Relaxed structures: amorphous Ge27Si20Te53

A learned potential made each cell by melting and quenching, and DFT then relaxed it at 0 K.

A cell of the glass, with its volume free (Ge27Si20Te53), relaxed in r2SCAN+rVV10:
100
Lattice="14.7643 0 0 0 14.7643 0 0 0 14.7643" pbc="T T T"
Ge 6.694 7.409 0.065
Te 8.787 9.08 0.228
Ge 0.065 7.823 0.53
Si 3.814 11.657 0.759
Ge 13.064 14.641 0.853
Ge 10.656 4.342 0.964
Te 6.089 14.686 1.103
Te 0.664 1.039 1.166
Si 1.699 6.207 1.228
Te 13.476 12.019 1.187
Si 6.05 12.112 1.233
Te 7.397 5.301 1.745
Te 11.223 6.892 1.835
Te 4.465 8.375 1.968
Ge 3.821 5.767 2.302
Te 0.144 4.654 2.556
Ge 11.417 0.395 2.676
Te 14.12 8.962 2.795
Te 2.543 12.367 2.812
Ge 9.291 13.551 2.785
Te 3.704 1.968 3.009
Te 11.477 2.993 3.091
Ge 2.155 9.694 3.112
Te 10.794 11.363 3.338
Te 6.813 11.385 3.48
Ge 14.591 6.722 4.151
Te 7.848 2.648 4.25
Ge 5.751 0.891 4.357
Te 13.214 14.565 4.546
Ge 4.991 13.026 4.696
Ge 3.54 5.479 4.82
Te 6.877 7.703 5.039
Si 3.04 3.139 5.154
Si 12.105 12.415 5.22
Te 12.273 6.654 5.254
Ge 1.736 6.909 5.74
Te 2.661 9.377 5.675
Si 5.599 5.816 6.048
Te 13.921 10.855 6.047
Te 0.79 2.608 6.087
Si 6.736 3.751 6.218
Te 9.175 10.445 6.254
Te 9.157 14.679 6.26
Te 2.284 13.477 6.435
Te 11.822 2.775 6.729
Te 4.836 2.05 6.772
Si 10.45 12.555 6.877
Ge 5.395 8.929 7.157
Te 6.258 12.822 7.394
Si 13.059 6.682 7.623
Si 9.845 1.779 7.9
Ge 1.875 1.007 8.034
Si 8.13 3.435 8.118
Ge 7.276 10.399 8.076
Si 3.855 12.512 8.107
Te 0.769 6.611 8.157
Te 5.091 6.589 8.431
Ge 12.098 4.649 8.482
Ge 13.062 10.57 8.489
Te 11.656 8.399 8.826
Te 9.541 5.338 9.123
Te 3.607 10.192 9.114
Te 11.402 12.501 9.178
Te 14.394 0.175 9.289
Te 6.627 2.723 10.03
Te 3.6 14.011 10.112
Te 10.43 1.201 10.255
Ge 14.738 10.79 10.345
Te 13.692 3.947 10.395
Ge 1.062 13.127 10.452
Te 8.201 10.157 10.588
Ge 9.491 3.534 11.398
Ge 5.388 4.746 11.405
Te 1.196 8.679 11.427
Ge 4.47 11.426 11.506
Te 7.226 14.241 11.658
Si 6.848 11.76 11.962
Te 1.805 2.257 12.057
Ge 11.809 4.616 12.07
Te 12.851 11.114 12.159
Te 11.864 7.266 12.411
Te 7.702 5.794 12.623
Te 5.012 9.07 12.858
Ge 1.094 13.268 12.899
Te 12.713 0.519 13.053
Si 0.431 0.71 13.443
Te 5.271 2.746 13.41
Te 3.653 13.224 13.525
Te 2.326 5.765 13.595
Si 14.676 11.452 13.844
Si 1.116 9.43 13.858
Si 7.857 0.002 14.038
Te 9.169 2.212 14.232
Te 13.138 4.138 14.331
Ge 7.511 11.235 14.266
Ge 2.721 3.236 14.417
Si 7.282 3.999 14.388
Si 12.801 6.662 14.641
Si 3.36 9.516 14.678
Te 9.567 13.014 14.712

A cell of the glass, with its volume free (Ge27Si20Te53), relaxed in r2SCAN+rVV10:
100
Lattice="14.6929 0 0 0 14.6929 0 0 0 14.6929" pbc="T T T"
Te 4.378 13.072 0.214
Te 4.117 2.491 0.251
Te 12.088 7.037 0.416
Te 10.193 0.348 0.496
Te 12.273 11.014 0.548
Ge 5.166 8.908 0.557
Si 6.774 13.712 0.876
Ge 1.893 1.436 1.421
Te 9.306 4.627 1.621
Te 3.778 6.687 1.639
Ge 7.708 6.753 1.594
Si 13.157 8.997 1.663
Te 0.931 8.793 1.752
Te 0.947 12.726 2.179
Te 8.803 9.105 2.388
Si 3.432 12.793 2.556
Si 7.629 12.736 2.814
Te 7.187 0.52 2.92
Si 5.866 6.145 3.016
Ge 10.723 6.713 3.042
Te 1.954 3.552 3.15
Te 13.557 1.347 3.312
Te 12.869 4.96 3.417
Te 9.821 11.966 3.569
Te 4.033 10.624 3.685
Te 5.916 3.736 3.779
Te 3.992 0.123 3.975
Si 8.435 4.055 3.974
Te 12.35 9.049 4.071
Si 6.384 11.439 4.341
Si 7.529 9.389 4.594
Te 9.871 2.1 4.65
Si 0.556 12.953 4.675
Si 0.807 2.033 4.788
Ge 13.691 6.941 4.902
Te 12.907 13.874 4.902
Te 1.601 6.964 5.128
Te 5.796 7.558 5.106
Si 1.929 0.009 5.438
Te 9.226 5.853 5.537
Ge 11.44 4.217 5.816
Te 0.279 10.739 5.882
Te 9.006 9.261 6.631
Te 6.34 12.662 6.561
Te 0.029 3.25 6.889
Si 1.355 5.395 7.102
Ge 8.906 1.44 7.211
Te 12.479 6.954 7.266
Te 10.635 13.011 7.395
Te 6.615 3.002 7.483
Te 2.545 10.238 7.5
Ge 8.418 11.549 7.715
Te 2.764 14.543 7.782
Te 10.825 3.098 8.434
Te 3.495 5.198 8.415
Si 14.681 6.661 8.473
Ge 5.34 8.468 8.596
Ge 1.148 12.592 8.77
Si 1.367 8.503 9.019
Te 13.785 0.149 9.168
Ge 11.96 9.858 9.198
Si 3.406 7.461 9.711
Si 6.993 2.277 9.825
Ge 11.435 13.811 9.757
Te 6.959 6.675 9.858
Si 7.899 10.712 9.935
Te 6.588 14.472 10.054
Te 5.457 10.599 10.291
Te 11.056 7.635 10.405
Ge 9.288 2.738 10.486
Te 14.008 5.309 10.506
Te 14.503 9.963 10.462
Ge 8.577 8.504 10.665
Te 2.398 12.964 11.232
Ge 10.287 0.67 11.27
Te 11.404 11.65 11.371
Ge 0.499 14.681 11.406
Te 5.57 3.419 11.632
Te 1.651 2.374 11.697
Si 8.819 11.882 11.712
Si 8.348 14.146 11.859
Ge 3.049 6.944 12.071
Ge 0.599 6.652 12.357
Ge 4.076 1.214 12.484
Te 9.332 4.306 12.527
Ge 14.198 8.813 12.92
Si 11.67 0.931 13.231
Ge 8.915 8.52 13.157
Te 3.402 9.345 13.195
Ge 11.643 9.059 13.317
Te 12.612 3.256 13.501
Te 13.711 14.111 13.473
Ge 7.838 0.504 13.95
Ge 7.255 3.136 13.881
Te 6.658 6.983 13.891
Te 8.057 10.964 13.878
Ge 0.385 2.537 14.126
Ge 3.445 5.102 14.1
Ge 1.015 10.396 14.241
Te 0.769 5.212 14.603

A cell of the glass, with its volume free (Ge27Si20Te53), relaxed in r2SCAN+rVV10:
100
Lattice="14.6745 0 0 0 14.6745 0 0 0 14.6745" pbc="T T T"
Si 3.792 0.777 0.062
Te 7.209 13.349 0.095
Te 14.108 0.019 0.784
Si 11.763 3.356 0.839
Ge 13.786 8.049 1.203
Te 6.926 6.226 1.336
Te 4.863 10.816 1.293
Te 13.873 4.459 1.57
Te 8.171 2.209 1.851
Te 9.058 9.832 1.87
Te 2.423 7.423 1.985
Te 14.482 10.543 2.006
Te 10.819 13.203 1.99
Si 3.665 0.664 2.434
Ge 9.55 7.11 2.474
Si 10.548 2.472 2.644
Te 2.618 3.011 2.749
Si 6.694 9.937 2.791
Te 2.011 13.45 3.071
Si 1.765 9.548 3.199
Si 3.39 11.261 3.315
Ge 7.146 4.327 3.432
Ge 6.213 7.679 3.421
Te 12.286 7.762 3.516
Si 11.273 0.434 3.612
Si 12.873 5.313 3.734
Te 5.755 0.334 3.765
Si 4.613 4.271 3.798
Ge 4.038 6.643 3.866
Ge 9.925 11.642 4.038
Te 13.641 0.681 4.482
Te 10.713 4.172 4.5
Te 6.9 11.46 4.835
Te 0.247 4.945 5.152
Te 8.017 7.153 5.216
Te 12.381 11.178 5.312
Si 4.435 11.128 5.474
Te 9.646 14.489 5.483
Te 1.267 8.991 5.638
Si 3.374 7.594 5.992
Si 4.463 3.825 6.113
Ge 8.559 9.654 6.236
Ge 4.957 0.361 6.311
Te 2.902 1.939 6.608
Te 6.878 3.41 6.739
Si 11.509 13.149 6.703
Si 13.01 0.228 6.911
Si 4.601 9.329 7.028
Te 11.589 6.714 7.075
Te 3.696 12.875 7.071
Ge 13.958 5.698 7.443
Te 3.097 5.589 7.5
Ge 11.312 9.81 7.546
Ge 11.674 2.118 7.725
Ge 6.833 0.979 7.93
Te 6.812 9.481 8.22
Te 0.33 13.962 8.162
Te 13.93 3.354 8.685
Te 13.936 9.81 8.653
Te 10.588 12.176 8.771
Ge 0.231 7.402 9.024
Te 3.248 10.09 9.078
Te 6.011 5.764 9.688
Ge 11.145 6.615 9.67
Te 4.908 1.467 9.77
Te 9.85 4.437 10.05
Te 11.567 0.886 10.166
Si 2.325 8.023 10.152
Te 9.903 8.773 10.404
Te 7.276 13.045 10.456
Ge 14.072 14.516 10.544
Si 3.831 6.338 10.775
Ge 12.285 3.479 10.99
Te 2.183 4.491 11.112
Te 13.407 6.532 11.073
Ge 13.37 9.361 11.43
Si 6.281 0.412 11.549
Te 1.184 1.357 11.734
Te 14.275 12.252 12.008
Ge 6.982 5.699 12.138
Te 8.36 1.798 12.16
Te 3.98 12.184 12.232
Te 1.368 8.898 12.31
Ge 8.612 7.652 12.456
Ge 8.133 11.974 12.695
Te 10.635 12.869 12.681
Te 6.959 9.639 12.883
Te 4.645 6.827 13.162
Si 5.159 14.094 13.371
Ge 1.751 12.118 13.738
Te 12.531 1.641 13.816
Te 10.496 4.703 13.759
Ge 2.786 4.807 13.784
Te 4.778 2.936 13.873
Ge 1.64 14.619 13.866
Ge 7.656 3.82 13.958
Te 11.964 9.078 14.134
Ge 9.496 0.305 14.246
Ge 12.7 12.152 14.472
Ge 9.996 7.287 14.557

A cell of the glass, with its volume free (Ge27Si20Te53), relaxed in r2SCAN+rVV10:
100
Lattice="14.6909 0 0 0 14.6909 0 0 0 14.6909" pbc="T T T"
Ge 12.03 0.495 0.324
Te 4.057 11.05 0.439
Si 5.715 7.593 0.839
Te 11.116 4.746 1.143
Te 13.98 1.969 1.218
Ge 8.225 4.259 1.166
Te 12.402 9.104 1.208
Te 8.133 6.978 1.339
Ge 0.398 8.617 1.315
Ge 4.064 5.978 1.527
Te 11.901 12.908 1.625
Te 5.125 3.61 1.824
Si 5.249 9.559 2.05
Si 7.009 12.712 1.994
Te 4.665 13.442 2.637
Te 8.583 14.559 2.629
Te 1.109 12.746 2.666
Te 7.535 10.389 2.853
Si 1.291 10.206 2.961
Te 14.185 7.011 3.511
Si 10.872 4.801 3.616
Si 3.444 9.238 3.56
Si 3.45 6.867 3.702
Te 1.727 3.489 4.22
Te 8.565 3.94 4.204
Ge 8.014 6.622 4.19
Ge 11.919 1.038 4.436
Ge 4.438 3.623 4.363
Te 10.73 7.237 4.4
Si 1.476 6.03 4.589
Te 10.581 11.639 4.838
Te 12.637 3.655 5.067
Te 14.617 10.215 5.141
Ge 8.92 13.678 5.089
Ge 4.957 14.288 5.085
Ge 0.893 12.812 5.248
Te 5.073 5.909 5.44
Te 3.978 10.173 5.844
Te 5.697 1.982 5.911
Te 6.746 12.71 6.222
Ge 2.717 14.286 6.169
Te 13.735 14.454 6.165
Te 10.012 0.958 6.348
Ge 1.169 1.69 6.511
Te 8.014 8.813 6.603
Ge 11.948 6.323 6.837
Ge 1.748 9.163 6.816
Te 1.463 6.573 7.063
Ge 9.883 10.659 7.157
Te 12.063 9.103 7.676
Te 9.843 5.353 8.196
Ge 5.811 10.239 8.279
Ge 3.375 13.689 8.468
Te 2.749 3.104 8.682
Te 6.405 4.134 8.723
Si 8.546 7.439 8.679
Ge 9.325 12.661 8.746
Te 13.36 2.308 9.056
Te 1.38 10.351 9.109
Si 3.703 11.411 9.16
Te 5.596 0.072 9.321
Ge 13.077 5.095 9.274
Te 4.619 8.092 9.346
Ge 6.612 6.511 9.755
Te 11.68 12.275 9.999
Si 0.981 2.035 10.098
Si 11.416 9.801 10.051
Te 1.385 14.194 10.176
Si 9.213 9.013 10.335
Te 7.608 11.013 10.314
Te 9.415 1.113 10.356
Ge 4.854 2.593 10.357
Te 0.679 5.971 10.445
Te 13.021 8.541 11.535
Ge 11.671 2.117 11.58
Te 3.688 11.757 11.711
Te 11.787 4.885 11.756
Ge 3.836 14.586 11.845
Si 6.992 6.65 12.137
Si 0.913 2.806 12.317
Si 14.311 4.752 12.344
Si 8.874 0.179 12.62
Te 9.163 7.936 12.604
Te 2.997 7.852 12.734
Te 13.196 14.415 12.671
Te 3.242 3.648 12.927
Te 7.118 4.363 13.112
Ge 5.762 10.622 13.075
Si 5.479 8.102 13.238
Te 9.506 12.489 13.165
Te 6.434 0.238 13.444
Si 12.965 9.953 13.609
Si 0.476 1.082 13.852
Te 0.668 10.855 13.9
Te 9.995 1.948 14.131
Ge 13.141 12.218 14.14
Ge 7.115 12.482 14.244
Ge 2.501 5.804 14.282
Te 2.443 14.42 14.357
Te 14.615 5.753 14.62

A cell of the glass, with its volume free (Ge27Si20Te53), relaxed in r2SCAN+rVV10:
100
Lattice="14.8932 0 0 0 14.8932 0 0 0 14.8932" pbc="T T T"
Ge 3.371 12.477 0.349
Te 12.648 12.742 0.357
Ge 4.806 3.645 0.725
Te 14.449 4.703 0.686
Ge 7.35 12.646 0.681
Si 7.36 10.208 0.861
Ge 12.219 1.574 1.105
Ge 10.77 8.44 1.113
Si 10.793 14.428 1.131
Si 14.856 13.801 1.25
Ge 4.882 1.067 1.322
Te 10.139 5.753 1.266
Te 13.302 8.719 1.409
Ge 5.41 8.866 1.37
Ge 12.154 4.02 1.905
Si 1.62 5.592 1.957
Te 6.498 4.949 2.203
Te 14.426 1.081 2.49
Te 7.244 1.325 2.5
Te 9.044 9.595 2.659
Si 3.002 12.702 2.673
Si 7.601 13.769 2.775
Te 0.571 11.964 2.869
Te 1.41 7.793 3.142
Te 3.199 0.267 3.225
Te 10.065 13.687 3.409
Te 2.477 3.807 3.483
Ge 5.137 9.363 3.822
Ge 4.581 5.333 3.902
Si 12.064 4.232 4.331
Si 4.272 11.555 4.284
Si 3.644 7.531 4.352
Te 9.949 2.896 4.47
Te 12.189 6.735 4.528
Te 6.365 12.944 4.826
Te 13.258 14.108 5.235
Te 7.646 6.519 5.305
Te 14.018 3.351 5.688
Ge 6.797 9.063 5.708
Te 11.339 10.691 5.83
Si 5.801 4.848 5.881
Te 6.366 2.389 6.197
Te 2.72 12.12 6.23
Si 12.87 1.286 6.583
Ge 8.651 10.965 6.639
Si 3.304 7.348 6.697
Ge 10.492 1.841 6.878
Si 11.729 12.913 6.894
Te 0.779 7.513 6.981
Te 9.489 14.148 7.101
Te 12.001 6.962 7.325
Ge 4.957 8.921 7.43
Ge 11.256 4.448 7.726
Te 4.116 5.158 7.696
Ge 8.294 2.666 7.917
Si 4.016 11.023 8.085
Ge 0.023 10.993 8.544
Te 8.789 5.112 8.606
Te 6.122 12.311 8.717
Te 13.852 0.77 8.851
Ge 13.174 13.048 8.881
Te 9.532 10.037 9.008
Si 0.653 6.749 9.377
Ge 10.802 1.002 9.693
Te 5.947 8.158 9.705
Te 14.813 4.349 9.773
Si 12.271 4.61 9.894
Si 7.23 10.309 9.878
Te 2.341 10.855 9.961
Te 7.968 1.329 10.163
Te 3.786 2.684 10.455
Te 2.783 6.753 10.687
Te 13.375 10.334 10.652
Ge 13.987 7.881 10.818
Te 11.307 13.419 10.926
Te 11.641 6.794 10.973
Ge 8.645 3.808 11.213
Te 5.59 4.693 11.383
Te 11.302 2.974 11.581
Te 0.611 13.039 12.228
Te 5.236 14.072 12.211
Ge 1.432 5.039 12.348
Te 7.095 11.082 12.262
Si 4.323 1.45 12.58
Ge 13.136 13.974 12.852
Te 0.398 7.545 13.121
Ge 9.334 5.408 13.405
Ge 5.844 3.117 13.473
Te 7.071 6.931 13.601
Te 10.572 9.302 13.556
Te 13.618 1.478 13.745
Si 8.065 9.273 13.691
Te 8.382 2.88 14.039
Te 2.252 1.473 14.093
Te 9.221 13.891 14.139
Ge 13.037 6.807 14.393
Si 1.585 13.901 14.384
Te 3.546 9.971 14.684
Te 3.174 5.663 14.822
Ge 5.32 13.834 14.815

A cell of the glass, with its volume free (Ge27Si20Te53), relaxed in r2SCAN+rVV10:
100
Lattice="14.644 0 0 0 14.644 0 0 0 14.644" pbc="T T T"
Te 12.144 2.174 0.004
Te 9.333 5.041 0.182
Te 0.408 10.029 0.22
Si 1.015 13.755 0.323
Ge 5.003 3.451 0.376
Si 9.699 2.564 0.506
Te 8.784 12.649 0.792
Si 3.825 6.574 0.923
Te 4.682 12.246 0.852
Te 12.783 6.273 1.15
Te 5.953 1.346 1.606
Te 1.041 1.222 1.711
Si 0.124 12.117 1.797
Te 3.496 8.79 1.989
Ge 13.076 0.891 2.111
Ge 0.435 5.29 2.243
Ge 6.195 8.508 2.259
Te 12.46 12.962 2.399
Te 4.427 4.786 2.622
Ge 7.03 6.072 2.843
Te 9.33 1.634 2.902
Te 9.636 7.659 2.917
Ge 6.775 13.279 3.094
Te 6.908 10.573 3.736
Te 1.616 11.492 3.705
Ge 9.637 10.392 3.808
Ge 11.805 2.089 3.898
Te 1.548 7.169 3.961
Ge 8.064 3.823 4.143
Te 12.166 4.634 4.192
Te 12.634 8.635 4.324
Te 4.634 14.01 4.836
Te 8.839 13.18 4.984
Te 1.354 3.236 5.079
Si 9.176 7.073 5.335
Ge 14.363 10.368 5.253
Si 9.949 4.788 5.425
Te 6.619 6.77 5.471
Te 4.343 9.913 5.689
Ge 0.893 5.662 6.106
Si 9.659 9.267 6.061
Te 0.92 14.095 6.133
Te 11.453 0.989 6.24
Te 6.827 2.532 6.196
Te 12.486 11.916 6.388
Si 5.078 12.237 6.48
Ge 11.936 9.234 6.943
Si 7.429 12.265 6.871
Si 0.879 1.746 7.027
Te 0.648 9.269 7.527
Si 10.142 3.789 7.565
Te 3.16 5.766 7.583
Ge 13.294 2 7.848
Ge 6.352 4.878 7.767
Si 3.037 9.956 7.796
Te 13.448 6.054 7.892
Te 8.106 10.059 7.936
Ge 8.489 1.998 8.217
Ge 14.438 12.649 8.205
Si 12.22 3.985 8.647
Te 8.934 5.823 8.585
Te 8.666 13.821 8.587
Te 3.835 12.18 8.733
Te 2.518 1.961 8.926
Si 3.451 7.94 8.909
Te 13.174 0.066 9.587
Te 5.807 7.694 9.829
Te 6.566 2.775 9.951
Ge 1.488 4.293 10.072
Ge 13.713 10.399 10.482
Te 11.078 11.166 10.507
Ge 0.98 0.434 10.927
Ge 7.375 14.185 10.941
Te 2.042 7.887 11.029
Ge 9.535 5.258 11.101
Te 11.897 4.048 11.157
Te 3.863 4.233 11.543
Ge 4.329 6.829 11.813
Te 13.052 8.011 11.776
Te 6.798 11.658 11.819
Te 9.848 0.069 11.875
Si 7.855 3.714 11.985
Te 0.239 2.755 12.101
Te 8.917 7.648 12.078
Si 10.856 9.304 12.143
Te 2.607 11.573 12.1
Te 4.135 0.635 12.63
Si 0.111 11.336 12.585
Ge 8.441 1.705 13.249
Te 13.839 13.628 13.186
Ge 2.646 3.155 13.812
Si 6.409 0.479 13.9
Ge 6.837 4.745 13.89
Ge 5.579 6.883 13.932
Si 3.079 13.3 13.879
Si 6.754 12.805 14.048
Te 6.809 9.098 14.404
Te 1.656 5.863 14.495
Ge 12.886 8.462 14.482
Te 10.863 10.134 14.568
